Relaxed point defects in Ca2Mo3O8 (P63mc)

Each is one defect in a periodic cell, named by the atoms that it adds and removes. Nearby atoms may have rearranged, and its site needn't be the most stable one. Unless it was free, the lattice is the bulk crystal's, which may come from another functional.

One interstitial Mo atom (Ca12Mo19O48, charge +3, atomic moments summing to 0.9 μB), loosely relaxed in r2SCAN:
79
Lattice="8.7651 5.0605 0 0 10.121 0 0 0 11.0488" pbc="T T T"
Ca 5.878 6.727 0.055
Ca 8.735 11.808 0.086
O 4.433 10.861 1.401
O 1.537 5.868 1.559
O 4.336 5.896 1.55
O 7.416 5.884 1.557
O 0.008 8.522 1.55
O 5.932 8.469 1.554
O 2.985 3.338 1.674
O 7.29 10.915 1.702
O 1.575 10.966 1.681
O 0.027 3.371 1.782
O 5.817 3.404 1.788
O 2.94 8.466 1.784
Mo 7.151 9.362 2.739
Mo 1.636 4.418 2.805
Mo 4.249 4.461 2.819
Mo 8.729 6.538 2.766
Mo 2.945 6.584 2.76
Mo 1.24 9.296 2.766
Mo 4.644 9.338 2.771
Mo 3.241 11.729 2.837
Mo 5.726 11.711 2.813
Mo 7.48 14.437 2.804
O 1.561 2.505 3.818
O 0.1 4.926 3.899
O 5.832 4.964 3.88
O 1.607 7.726 3.894
O 4.325 7.673 3.851
O 7.563 7.668 3.898
O 2.953 10.071 3.935
O 7.148 12.79 3.868
O 4.407 2.666 4.017
O 2.941 5.182 4.219
O 5.953 10.193 4.171
O 8.761 15.158 4.232
Ca 5.941 6.773 5.12
Ca 8.725 11.884 5.1
Ca 1.713 0.996 5.53
Ca 5.739 3.339 5.732
Ca 0.01 3.531 5.735
Ca 3.036 8.31 5.709
O 0.023 1.6 7.04
O 1.53 4.283 7.121
O 4.315 4.296 7.12
O 1.409 9.336 7.054
O 4.457 9.302 7.1
O 7.232 9.309 7.112
O 5.874 11.72 7.104
O 7.37 14.362 7.086
O 2.916 6.676 7.155
O 2.905 1.684 7.267
O 0.011 6.739 7.293
O 5.828 6.745 7.295
Mo 2.926 3.6 8.283
Mo 1.645 5.799 8.346
Mo 4.195 5.798 8.34
Mo 7.481 5.795 8.283
Mo 0.005 8.635 8.293
Mo 5.838 8.645 8.317
Mo 4.575 10.856 8.27
Mo 7.121 10.854 8.316
Mo 1.278 0.737 8.353
O 1.536 2.464 9.368
O 4.255 2.458 9.351
O 5.867 5.192 9.382
O 1.326 7.535 9.402
O 4.526 7.518 9.414
O 7.196 7.506 9.36
O 2.9 10.245 9.374
O 8.759 10.277 9.412
O 7.429 12.593 9.383
O 8.73 5.045 9.747
O 5.831 10.134 9.749
O 2.927 5.029 9.78
Ca 2.937 8.422 10.58
Ca 8.729 8.452 10.569
Ca 5.829 13.484 10.561
Ca 2.9 1.712 10.955

One interstitial Mo atom (Ca12Mo19O48, charge +1, atomic moments summing to 0.9 μB), loosely relaxed in r2SCAN:
79
Lattice="8.7651 5.0605 0 0 10.121 0 0 0 11.0488" pbc="T T T"
Ca 0.02 6.727 0.107
Ca 5.869 6.739 0.108
O 2.966 3.428 1.39
O 1.454 10.889 1.405
O 1.535 5.865 1.592
O 4.327 5.88 1.553
O 7.377 5.861 1.594
O 5.847 8.517 1.55
O 7.234 10.916 1.554
O 8.746 13.551 1.553
O 4.336 10.996 1.674
O 0.043 3.346 1.819
O 2.952 8.422 1.778
O 5.861 13.468 1.783
Mo 2.688 1.835 2.705
Mo 0.079 1.474 2.818
Mo 1.677 4.259 2.816
Mo 7.497 4.33 2.763
Mo 4.221 4.351 2.766
Mo 2.927 6.517 2.761
Mo 1.254 9.331 2.764
Mo 4.626 9.314 2.783
Mo 7.164 9.354 2.814
Mo 5.934 11.573 2.787
O 2.919 10.138 3.838
O 0.002 4.918 3.879
O 5.828 4.89 3.889
O 1.601 7.69 3.891
O 4.264 7.728 3.904
O 7.433 7.656 3.88
O 4.364 12.635 3.862
O 7.123 12.684 3.905
O 1.408 2.562 4.125
O 2.946 5.063 4.219
O 0.009 10.092 4.219
O 5.885 10.092 4.229
Ca 5.85 6.735 5.064
Ca 0.01 6.751 5.066
Ca 3.023 11.722 5.421
Ca 5.834 3.39 5.673
Ca 2.908 8.423 5.674
Ca 8.736 8.455 5.692
O 0.01 1.624 7.128
O 1.522 4.243 7.131
O 4.302 4.243 7.116
O 7.358 4.261 7.091
O 2.912 6.681 7.094
O 1.402 9.342 7.11
O 4.433 9.341 7.101
O 7.231 9.322 7.111
O 5.82 11.737 7.104
O 5.839 6.757 7.274
O 8.757 11.809 7.274
O 2.91 1.7 7.468
Mo 1.249 0.732 8.349
Mo 1.635 5.81 8.306
Mo 4.192 5.814 8.301
Mo 7.474 5.803 8.304
Mo 5.839 8.648 8.307
Mo 4.58 10.854 8.342
Mo 7.12 10.864 8.308
Mo 8.75 13.708 8.297
Mo 2.915 3.617 8.351
O 1.562 2.473 9.428
O 5.832 5.216 9.381
O 1.32 7.526 9.381
O 4.51 7.525 9.387
O 7.182 7.528 9.39
O 2.926 10.208 9.395
O 8.76 10.26 9.392
O 4.311 12.606 9.399
O 7.427 12.578 9.386
O 8.723 5.042 9.756
O 2.918 5.111 9.759
O 5.857 10.115 9.763
Ca 5.885 3.412 10.606
Ca 2.91 8.381 10.602
Ca 8.753 8.442 10.63
Ca 2.973 11.777 10.956

O in place of one Ca atom (Ca11Mo18O49, charge -2), loosely relaxed in r2SCAN:
78
Lattice="8.7651 5.0605 0 0 10.121 0 0 0 11.0488" pbc="T T T"
Ca 5.761 6.654 0.121
Ca 8.762 11.669 0.237
Ca 2.857 1.793 0.263
O 5.496 8.512 1.349
O 6.804 11.003 1.324
O 7.282 5.615 1.416
O 1.322 10.652 1.439
O 0.009 3.327 1.604
O 1.538 5.762 1.648
O 4.29 5.856 1.687
O 4.158 10.901 1.711
O 8.684 13.374 1.658
O 5.688 3.306 1.794
O 2.92 3.488 1.838
O 2.756 8.264 1.821
Mo 6.903 9.299 2.494
Mo 8.695 6.435 2.599
Mo 1.204 9.288 2.828
Mo 4.387 9.27 2.793
Mo 5.67 11.529 2.79
Mo 7.419 14.336 2.772
Mo 4.238 4.286 2.891
Mo 2.831 6.455 2.89
Mo 1.252 4.273 3.036
O 8.395 10.352 3.134
O 7.272 7.599 3.445
O 1.366 2.31 3.48
O 5.8 4.897 3.812
O 4.191 7.587 3.852
O 2.774 9.909 3.891
O 7.098 12.629 3.894
O 4.423 2.559 4.025
O 1.483 7.512 4.006
O 5.83 9.95 4.119
O 8.639 5.096 4.167
O 2.957 4.794 4.267
O 0.602 4.149 4.848
Ca 8.616 11.362 5.115
Ca 2.424 2.746 5.417
Ca 7.507 7.721 5.602
Ca 2.999 8.444 5.649
Ca 5.9 3.455 5.65
O 0.116 1.626 7.126
O 4.337 4.211 7.121
O 2.949 6.654 7.112
O 7.301 9.366 7.128
O 7.464 14.347 7.139
O 5.954 6.781 7.216
O 1.511 9.306 7.19
O 4.481 9.356 7.157
O 5.913 11.79 7.17
O 1.595 4.188 7.268
O 0.079 6.757 7.33
O 3 11.837 7.361
Mo 4.271 5.812 8.285
Mo 7.56 5.788 8.308
Mo 5.884 8.67 8.316
Mo 7.184 10.875 8.35
Mo 3.025 3.604 8.429
Mo 1.73 5.803 8.363
Mo 0.095 8.648 8.357
Mo 1.354 10.867 8.358
Mo 4.632 10.89 8.362
O 0.059 5.21 9.433
O 5.901 5.171 9.362
O 4.53 7.528 9.368
O 7.161 7.48 9.4
O 7.522 12.572 9.437
O 1.653 2.468 9.472
O 1.406 7.515 9.482
O 2.987 10.309 9.47
O 4.336 12.593 9.529
O 3.058 5.132 9.811
O 0.054 10.131 9.785
O 5.904 10.119 9.783
Ca 8.743 8.402 10.485
Ca 3.005 8.49 10.675
Ca 5.999 13.491 10.659

O in place of one Ca atom (Ca11Mo18O49, charge -4), loosely relaxed in r2SCAN:
78
Lattice="8.7651 5.0605 0 0 10.121 0 0 0 11.0488" pbc="T T T"
Ca 2.91 1.696 0.218
Ca 0.008 6.725 0.222
Ca 5.865 6.753 0.222
O 0.019 3.367 1.391
O 3.168 3.581 1.395
O 7.382 5.583 1.389
O 1.778 5.999 1.391
O 5.617 8.645 1.392
O 1.406 10.649 1.395
O 7.011 11.057 1.394
O 4.464 5.94 1.745
O 0.011 8.347 1.744
O 4.321 11.001 1.742
O 2.935 8.429 1.881
O 5.855 13.488 1.881
Mo 0.012 1.445 2.505
Mo 1.678 4.33 2.507
Mo 7.117 9.388 2.502
Mo 4.229 4.311 2.858
Mo 2.936 6.547 2.858
Mo 1.303 9.365 2.856
Mo 4.56 9.376 2.855
Mo 5.848 11.608 2.855
Mo 7.488 14.428 2.855
O 1.479 2.521 3.244
O 0.014 5.077 3.22
O 7.296 7.571 3.214
O 4.448 2.639 3.946
O 5.932 4.962 3.95
O 1.592 7.568 3.95
O 2.862 10.013 3.945
O 4.354 7.701 3.958
O 7.195 12.625 3.957
O 0.012 0.215 4.181
O 2.743 4.944 4.183
O 6.049 10.004 4.183
O 8.703 8.459 5.266
Ca 1.749 2.365 5.421
Ca 6.879 7.419 5.361
Ca 8.692 10.557 5.372
Ca 5.846 3.375 5.629
Ca 2.923 8.435 5.629
O 0.005 1.554 7.17
O 1.578 4.282 7.166
O 4.354 4.259 7.178
O 2.943 6.701 7.178
O 1.411 9.283 7.18
O 4.413 9.321 7.181
O 7.179 9.353 7.179
O 5.823 11.763 7.181
O 7.357 14.345 7.179
O 2.919 1.69 7.331
O 5.84 6.751 7.334
O 8.762 11.809 7.334
Mo 2.955 3.608 8.369
Mo 1.676 5.815 8.367
Mo 4.221 5.812 8.363
Mo 7.488 5.765 8.368
Mo 0 8.62 8.364
Mo 5.807 8.669 8.377
Mo 1.277 10.819 8.37
Mo 4.537 10.877 8.365
Mo 7.083 10.881 8.377
O 1.646 2.425 9.429
O 7.118 7.486 9.431
O 8.764 10.335 9.43
O 5.836 5.183 9.469
O 1.353 7.536 9.47
O 4.481 7.522 9.476
O 2.929 10.244 9.474
O 4.281 12.588 9.473
O 7.415 12.601 9.477
O 2.949 5.08 9.813
O 5.805 10.144 9.819
O 8.764 15.149 9.813
Ca 0 3.374 10.345
Ca 5.843 3.378 10.744
Ca 2.919 8.434 10.744

O in place of one Ca atom (Ca11Mo18O49, charge -1, atomic moments summing to 0.9 μB), loosely relaxed in r2SCAN:
78
Lattice="8.7651 5.0605 0 0 10.121 0 0 0 11.0488" pbc="T T T"
Ca 5.771 6.674 0.082
Ca 2.839 1.822 0.242
Ca 0.066 6.584 0.253
O 5.446 8.54 1.345
O 6.817 11.005 1.342
O 7.247 5.58 1.408
O 1.291 10.659 1.464
O 4.315 5.854 1.629
O 8.72 8.366 1.607
O 4.154 10.965 1.686
O 8.671 13.355 1.662
O 5.67 3.293 1.791
O 1.623 5.771 1.797
O 2.746 8.311 1.815
O 2.867 3.525 1.86
Mo 6.853 9.29 2.494
Mo 8.628 6.381 2.595
Mo 1.171 9.276 2.834
Mo 4.353 9.375 2.767
Mo 5.673 11.543 2.791
Mo 7.398 14.304 2.772
Mo 4.253 4.296 2.852
Mo 2.933 6.545 2.901
Mo 1.131 4.126 3.055
O 8.369 10.313 3.149
O 1.303 2.245 3.529
O 7.234 7.597 3.453
O 5.766 4.898 3.826
O 4.196 7.6 3.819
O 2.774 9.925 3.887
O 7.094 12.616 3.9
O 4.413 2.587 4.008
O 1.498 7.549 4.005
O 2.849 4.916 4.117
O 5.791 9.966 4.113
O 8.592 5.066 4.169
O 0.625 4.074 4.867
Ca 8.668 11.349 5.126
Ca 2.469 2.731 5.435
Ca 7.506 7.673 5.635
Ca 5.921 3.45 5.673
Ca 2.996 8.476 5.675
O 0.134 1.608 7.13
O 4.33 4.21 7.092
O 2.957 6.655 7.099
O 7.315 9.372 7.115
O 7.487 14.332 7.148
O 5.965 6.773 7.203
O 1.526 9.297 7.212
O 4.494 9.371 7.152
O 5.932 11.797 7.187
O 1.605 4.194 7.263
O 0.093 6.756 7.337
O 3.013 11.831 7.367
Mo 4.285 5.811 8.269
Mo 7.572 5.778 8.309
Mo 5.899 8.67 8.303
Mo 3.037 3.605 8.422
Mo 1.744 5.804 8.36
Mo 0.109 8.637 8.375
Mo 1.366 10.864 8.366
Mo 4.648 10.893 8.369
Mo 7.205 10.87 8.355
O 4.541 7.528 9.345
O 0.083 5.204 9.444
O 5.908 5.168 9.35
O 7.168 7.476 9.387
O 1.657 2.48 9.465
O 1.428 7.508 9.501
O 2.999 10.322 9.483
O 4.346 12.601 9.53
O 7.55 12.555 9.463
O 3.073 5.133 9.801
O 0.062 10.135 9.796
O 5.924 10.103 9.784
Ca 8.737 8.391 10.464
Ca 6.02 13.497 10.646
Ca 3.04 8.498 10.653

O in place of one Ca atom (Ca11Mo18O49, charge -3, atomic moments summing to 0.9 μB), loosely relaxed in r2SCAN:
78
Lattice="8.7651 5.0605 0 0 10.121 0 0 0 11.0488" pbc="T T T"
Ca 5.776 6.669 0.141
Ca 2.847 1.765 0.27
Ca 8.749 11.665 0.265
O 6.794 11.018 1.309
O 7.282 5.617 1.408
O 5.507 8.525 1.352
O 1.313 10.644 1.437
O 1.572 5.794 1.61
O 8.73 8.373 1.593
O 4.285 5.827 1.653
O 4.166 10.907 1.711
O 8.668 13.379 1.661
O 5.677 3.31 1.804
O 2.844 3.446 1.799
O 2.766 8.287 1.824
Mo 6.937 9.307 2.502
Mo 8.697 6.439 2.612
Mo 1.191 9.283 2.833
Mo 4.399 9.284 2.798
Mo 5.679 11.536 2.796
Mo 7.394 14.353 2.781
Mo 4.194 4.292 2.878
Mo 2.85 6.455 2.888
Mo 1.345 4.277 2.979
O 8.429 10.36 3.09
O 7.247 7.593 3.437
O 1.346 2.273 3.519
O 5.801 4.896 3.834
O 4.207 7.596 3.855
O 2.782 9.911 3.892
O 7.095 12.614 3.904
O 4.4 2.574 4.025
O 1.485 7.528 4.009
O 5.851 9.963 4.127
O 8.632 5.094 4.179
O 2.942 4.887 4.311
O 0.575 4.084 4.839
Ca 8.658 11.31 5.081
Ca 2.423 2.802 5.409
Ca 5.9 3.458 5.628
Ca 7.577 7.74 5.573
Ca 2.997 8.439 5.629
O 0.113 1.62 7.138
O 4.337 4.209 7.128
O 2.951 6.658 7.122
O 7.299 9.361 7.131
O 7.456 14.347 7.146
O 5.954 6.777 7.23
O 1.507 9.3 7.188
O 4.478 9.35 7.155
O 5.909 11.789 7.17
O 1.588 4.191 7.28
O 0.077 6.751 7.323
O 2.996 11.84 7.358
Mo 4.271 5.809 8.294
Mo 7.556 5.785 8.314
Mo 5.885 8.665 8.315
Mo 7.182 10.875 8.348
Mo 3.024 3.603 8.434
Mo 1.731 5.804 8.37
Mo 0.091 8.64 8.356
Mo 1.355 10.86 8.357
Mo 4.631 10.887 8.359
O 0.055 5.215 9.436
O 5.9 5.17 9.374
O 4.531 7.527 9.375
O 7.169 7.484 9.403
O 7.514 12.573 9.437
O 1.654 2.459 9.472
O 1.403 7.515 9.485
O 2.987 10.294 9.465
O 4.336 12.587 9.529
O 3.056 5.131 9.817
O 0.057 10.123 9.783
O 5.901 10.116 9.778
Ca 8.754 8.406 10.495
Ca 3.003 8.479 10.689
Ca 5.995 13.488 10.682

O in place of one Ca atom (Ca11Mo18O49, charge -5, atomic moments summing to 0.9 μB), loosely relaxed in r2SCAN:
78
Lattice="8.7651 5.0605 0 0 10.121 0 0 0 11.0488" pbc="T T T"
Ca 2.923 1.687 0.19
Ca 0.006 6.732 0.199
Ca 5.863 6.753 0.199
O 0.021 3.366 1.408
O 3.157 3.566 1.402
O 7.386 5.599 1.398
O 1.767 5.989 1.396
O 5.64 8.635 1.406
O 1.413 10.668 1.404
O 7.031 11.043 1.407
O 4.461 5.931 1.729
O 0.017 8.355 1.732
O 4.335 10.993 1.732
O 2.944 8.428 1.871
O 5.861 13.482 1.871
Mo 0.018 1.451 2.522
Mo 1.678 4.325 2.521
Mo 7.126 9.383 2.527
Mo 4.233 4.307 2.852
Mo 2.941 6.544 2.852
Mo 1.312 9.364 2.853
Mo 4.567 9.373 2.858
Mo 5.854 11.604 2.858
Mo 7.491 14.425 2.852
O 0.022 5.077 3.245
O 7.301 7.566 3.241
O 1.477 2.524 3.285
O 4.458 2.634 3.936
O 5.93 4.959 3.94
O 1.595 7.57 3.939
O 2.872 10.005 3.939
O 4.351 7.694 3.953
O 7.198 12.631 3.955
O 0.017 0.2 4.18
O 2.758 4.948 4.178
O 6.043 10.008 4.195
O 8.684 8.471 5.26
Ca 6.894 7.411 5.398
Ca 8.712 10.55 5.408
Ca 1.717 2.389 5.482
Ca 5.834 3.382 5.646
Ca 2.913 8.428 5.647
O 1.586 4.303 7.115
O 4.336 4.263 7.137
O 8.746 6.607 7.131
O 2.934 6.69 7.146
O 1.397 9.287 7.15
O 4.412 9.322 7.174
O 7.173 9.346 7.175
O 5.821 11.763 7.173
O 7.36 14.351 7.158
O 5.834 6.756 7.335
O 2.921 11.803 7.337
O 8.749 11.816 7.334
Mo 2.946 3.614 8.372
Mo 1.675 5.814 8.362
Mo 4.212 5.807 8.36
Mo 7.488 5.762 8.364
Mo 0 8.634 8.357
Mo 5.801 8.67 8.38
Mo 1.27 10.826 8.377
Mo 4.542 10.876 8.366
Mo 7.082 10.882 8.38
O 1.642 2.426 9.432
O 7.119 7.497 9.434
O 8.75 10.331 9.433
O 5.841 5.187 9.475
O 1.34 7.543 9.476
O 4.486 7.537 9.485
O 2.945 10.236 9.479
O 4.294 12.573 9.483
O 7.407 12.601 9.48
O 2.941 5.081 9.816
O 5.804 10.144 9.825
O 8.758 15.152 9.818
Ca 0.004 3.374 10.349
Ca 5.841 3.387 10.724
Ca 2.911 8.429 10.723

O in place of one Mo atom (Ca12Mo17O49, charge -2), loosely relaxed in r2SCAN:
78
Lattice="8.7651 5.0605 0 0 10.121 0 0 0 11.0488" pbc="T T T"
Ca 2.785 1.775 0.208
Ca 0.031 6.725 0.171
Ca 5.876 6.742 0.184
O 5.318 8.882 0.887
O 7.044 11.18 1.547
O 3.043 3.491 1.589
O 1.501 5.829 1.617
O 4.313 5.946 1.584
O 7.418 5.879 1.593
O 1.449 10.792 1.602
O 8.716 13.529 1.576
O 0.322 3.18 1.724
O 4.234 11.087 1.737
O 5.825 3.439 1.776
O 2.866 8.408 1.799
O 5.974 8.291 2.088
Mo 4.494 9.375 2.71
Mo 5.837 11.622 2.713
Mo 0.043 1.462 2.849
Mo 1.66 4.291 2.85
Mo 7.496 4.34 2.814
Mo 4.231 4.399 2.8
Mo 2.906 6.515 2.832
Mo 1.22 9.301 2.799
O 1.529 2.489 3.899
O 4.552 2.699 3.873
O 5.883 5.001 3.915
O 1.524 7.607 3.939
O 4.203 7.684 3.921
O 2.927 9.901 3.856
O 7.144 12.712 3.882
O 0.28 4.84 4.001
O 7.653 7.427 4.022
O 5.598 10.264 4.079
O 2.985 5.077 4.277
O 0.013 10.033 4.274
Ca 5.885 6.893 5.038
Ca 3.128 11.708 5.055
Ca 8.665 11.69 5.05
Ca 0.132 3.304 5.591
Ca 5.881 3.476 5.626
Ca 2.852 8.381 5.645
O 4.341 4.244 7.146
O 2.951 6.681 7.144
O 4.444 9.328 7.088
O 7.275 9.323 7.077
O 5.857 11.767 7.083
O 0.012 1.621 7.158
O 1.534 4.273 7.154
O 1.43 9.333 7.16
O 7.393 14.369 7.16
O 2.92 1.709 7.297
O 5.866 6.735 7.291
O 0.046 6.773 7.301
Mo 2.929 3.603 8.344
Mo 1.678 5.811 8.349
Mo 4.222 5.795 8.34
Mo 7.509 5.801 8.346
Mo 5.866 8.66 8.287
Mo 4.581 10.875 8.3
Mo 7.141 10.873 8.282
Mo 1.291 0.757 8.351
Mo 0.035 8.657 8.355
O 1.554 2.499 9.42
O 0.007 5.221 9.403
O 5.862 5.201 9.445
O 4.532 7.526 9.37
O 7.179 7.536 9.405
O 2.948 10.294 9.42
O 4.258 12.576 9.414
O 7.449 12.579 9.408
O 1.379 7.538 9.455
O 5.874 10.151 9.715
O 0.02 0.015 9.798
O 2.947 5.071 9.795
Ca 3.024 8.472 10.644
Ca 5.85 13.458 10.627
Ca 8.713 8.478 10.669

O in place of one Mo atom (Ca12Mo17O49, charge -4), loosely relaxed in r2SCAN:
78
Lattice="8.7651 5.0605 0 0 10.121 0 0 0 11.0488" pbc="T T T"
Ca 5.843 6.589 0.129
Ca 2.801 1.778 0.221
Ca 0.012 6.758 0.219
O 5.119 8.594 0.985
O 6.856 11.436 1.358
O 3.024 3.568 1.524
O 4.148 6.065 1.458
O 8.669 13.676 1.501
O 1.385 5.801 1.635
O 7.443 6.11 1.593
O 1.455 10.858 1.599
O 5.82 3.744 1.686
O 2.647 8.379 1.717
O 4.231 11.067 1.711
O 0.319 3.249 1.76
Mo 4.532 9.316 2.53
Mo 4.236 4.546 2.709
Mo 7.46 4.479 2.756
Mo 2.779 6.577 2.773
Mo 1.191 9.341 2.775
Mo 5.775 11.629 2.827
Mo 0.092 1.539 2.872
Mo 1.675 4.296 2.868
O 6.227 9.62 3.202
O 4.469 2.861 3.673
O 4.23 7.713 3.75
O 7.216 12.894 3.708
O 2.948 9.867 3.812
O 1.626 2.487 3.929
O 5.849 5.124 3.9
O 1.408 7.601 3.95
O 0.356 4.819 4.099
O 7.723 7.461 4.089
O 3.018 5.163 4.233
O 0.006 10.085 4.252
O 5.63 11.304 4.802
Ca 5.891 7.037 4.999
Ca 3.333 11.646 5.019
Ca 8.343 11.585 5.022
Ca 5.853 3.385 5.509
Ca 0.252 3.232 5.628
Ca 2.813 8.303 5.567
O 4.487 9.257 7.041
O 7.308 9.261 7.049
O 4.34 4.12 7.113
O 2.989 6.593 7.119
O 1.478 9.251 7.149
O 7.431 14.252 7.109
O 0.032 1.529 7.153
O 1.556 4.192 7.195
O 5.902 6.627 7.24
O 0.073 6.671 7.278
O 2.946 11.735 7.293
O 5.909 11.778 7.272
Mo 1.721 5.748 8.348
Mo 4.269 5.681 8.299
Mo 7.525 5.671 8.313
Mo 0.064 8.56 8.331
Mo 5.899 8.56 8.264
Mo 1.306 10.787 8.346
Mo 4.607 10.761 8.315
Mo 7.188 10.759 8.31
Mo 2.964 3.502 8.351
O 4.57 7.411 9.31
O 1.539 2.422 9.423
O 5.89 5.032 9.408
O 0.054 5.149 9.439
O 7.196 7.418 9.378
O 1.435 7.464 9.434
O 2.961 10.215 9.423
O 4.255 12.483 9.441
O 7.519 12.502 9.4
O 5.905 10.007 9.729
O 3.005 5 9.774
O 0.028 10.033 9.776
Ca 3.126 8.378 10.652
Ca 8.67 8.395 10.707
Ca 5.904 13.196 10.703

O in place of one Mo atom (Ca12Mo17O49, charge -1, atomic moments summing to 0.9 μB), loosely relaxed in r2SCAN:
78
Lattice="8.7651 5.0605 0 0 10.121 0 0 0 11.0488" pbc="T T T"
Ca 0.032 6.737 0.145
Ca 2.8 1.797 0.204
Ca 5.873 6.727 0.159
O 5.34 8.868 0.89
O 1.483 5.828 1.624
O 4.314 5.944 1.598
O 7.427 5.874 1.595
O 1.461 10.81 1.617
O 7.059 11.187 1.552
O 8.737 13.531 1.578
O 0.336 3.207 1.729
O 3.067 3.487 1.686
O 4.252 11.077 1.728
O 5.836 3.452 1.773
O 2.871 8.385 1.795
O 5.963 8.258 2.1
Mo 4.504 9.368 2.705
Mo 5.846 11.61 2.714
Mo 4.283 4.391 2.812
Mo 2.899 6.508 2.819
Mo 1.239 9.305 2.794
Mo 7.516 14.451 2.807
Mo 0.036 1.449 2.857
Mo 1.544 4.288 2.872
O 1.51 2.517 3.902
O 4.562 2.686 3.872
O 5.874 5.004 3.897
O 1.534 7.595 3.929
O 4.186 7.645 3.905
O 2.951 9.898 3.851
O 7.147 12.724 3.881
O 0.256 4.878 3.999
O 7.663 7.441 4.02
O 5.633 10.238 4.064
O 2.983 4.985 4.244
O 0.024 10.031 4.271
Ca 5.891 6.907 5.038
Ca 3.108 11.717 5.063
Ca 8.66 11.757 5.088
Ca 0.109 3.306 5.638
Ca 5.871 3.475 5.646
Ca 2.864 8.389 5.657
O 4.331 4.242 7.141
O 2.946 6.676 7.133
O 4.44 9.334 7.085
O 7.268 9.327 7.076
O 5.853 11.77 7.085
O 7.398 14.366 7.149
O 0.012 1.62 7.155
O 1.531 4.276 7.152
O 1.432 9.336 7.158
O 2.914 1.711 7.299
O 5.865 6.735 7.281
O 0.043 6.776 7.309
Mo 2.924 3.602 8.343
Mo 1.674 5.816 8.347
Mo 4.221 5.797 8.331
Mo 7.507 5.795 8.34
Mo 5.859 8.661 8.284
Mo 4.577 10.879 8.302
Mo 7.137 10.874 8.284
Mo 1.287 0.757 8.355
Mo 0.036 8.663 8.355
O 1.55 2.503 9.427
O 4.253 2.461 9.419
O 0.005 5.222 9.403
O 5.859 5.197 9.433
O 4.53 7.524 9.365
O 7.171 7.531 9.396
O 2.943 10.309 9.427
O 7.452 12.579 9.404
O 1.381 7.541 9.451
O 5.867 10.149 9.715
O 0.013 0.016 9.8
O 2.947 5.075 9.791
Ca 3.028 8.482 10.63
Ca 8.694 8.477 10.642
Ca 5.861 13.456 10.609

O in place of one Mo atom (Ca12Mo17O49, charge -3, atomic moments summing to 0.9 μB), loosely relaxed in r2SCAN:
78
Lattice="8.7651 5.0605 0 0 10.121 0 0 0 11.0488" pbc="T T T"
Ca 2.746 1.79 0.225
Ca 0.046 6.742 0.194
Ca 5.879 6.745 0.223
O 5.319 8.864 0.868
O 7.045 11.194 1.511
O 3.074 3.497 1.579
O 1.501 5.803 1.62
O 4.303 5.948 1.584
O 7.44 5.869 1.595
O 1.457 10.759 1.605
O 8.716 13.526 1.59
O 0.382 3.142 1.707
O 4.252 11.104 1.652
O 5.841 3.474 1.776
O 2.815 8.362 1.793
O 6.044 8.295 2.031
Mo 4.48 9.388 2.692
Mo 5.823 11.589 2.7
Mo 7.499 4.335 2.825
Mo 4.252 4.405 2.804
Mo 2.9 6.508 2.837
Mo 1.23 9.281 2.821
Mo 0.068 1.443 2.851
Mo 1.693 4.264 2.852
O 1.562 2.468 3.911
O 4.57 2.697 3.865
O 5.887 5.03 3.932
O 4.173 7.665 3.917
O 2.896 9.905 3.893
O 7.15 12.728 3.889
O 0.304 4.808 3.998
O 7.685 7.425 4.017
O 1.493 7.574 3.957
O 5.719 10.248 4.073
O 3.002 5.069 4.287
O 0.015 10.026 4.289
Ca 5.889 6.961 5.005
Ca 8.613 11.638 5.039
Ca 3.176 11.693 5.056
Ca 0.16 3.285 5.586
Ca 5.883 3.501 5.613
Ca 2.824 8.374 5.629
O 4.434 9.334 7.073
O 7.275 9.33 7.067
O 5.845 11.779 7.075
O 4.327 4.241 7.151
O 1.521 4.289 7.162
O 2.947 6.685 7.151
O 8.758 6.682 7.164
O 1.423 9.342 7.171
O 7.386 14.367 7.172
O 2.898 1.718 7.299
O 5.861 6.733 7.278
O 0.041 6.786 7.3
Mo 2.912 3.606 8.348
Mo 4.221 5.796 8.341
Mo 5.858 8.663 8.275
Mo 4.568 10.882 8.293
Mo 7.134 10.882 8.274
Mo 1.275 0.767 8.361
Mo 1.669 5.828 8.355
Mo 7.494 5.8 8.354
Mo 0.032 8.665 8.366
O 1.519 2.519 9.425
O 4.239 2.46 9.411
O 4.527 7.528 9.358
O 7.167 7.539 9.4
O 2.934 10.306 9.418
O 8.764 10.295 9.406
O 7.444 12.584 9.41
O 5.852 5.191 9.453
O 1.388 7.556 9.466
O 5.865 10.157 9.698
O 0.007 0.023 9.807
O 2.939 5.079 9.794
Ca 3.062 8.5 10.676
Ca 8.658 8.508 10.7
Ca 5.833 13.429 10.654
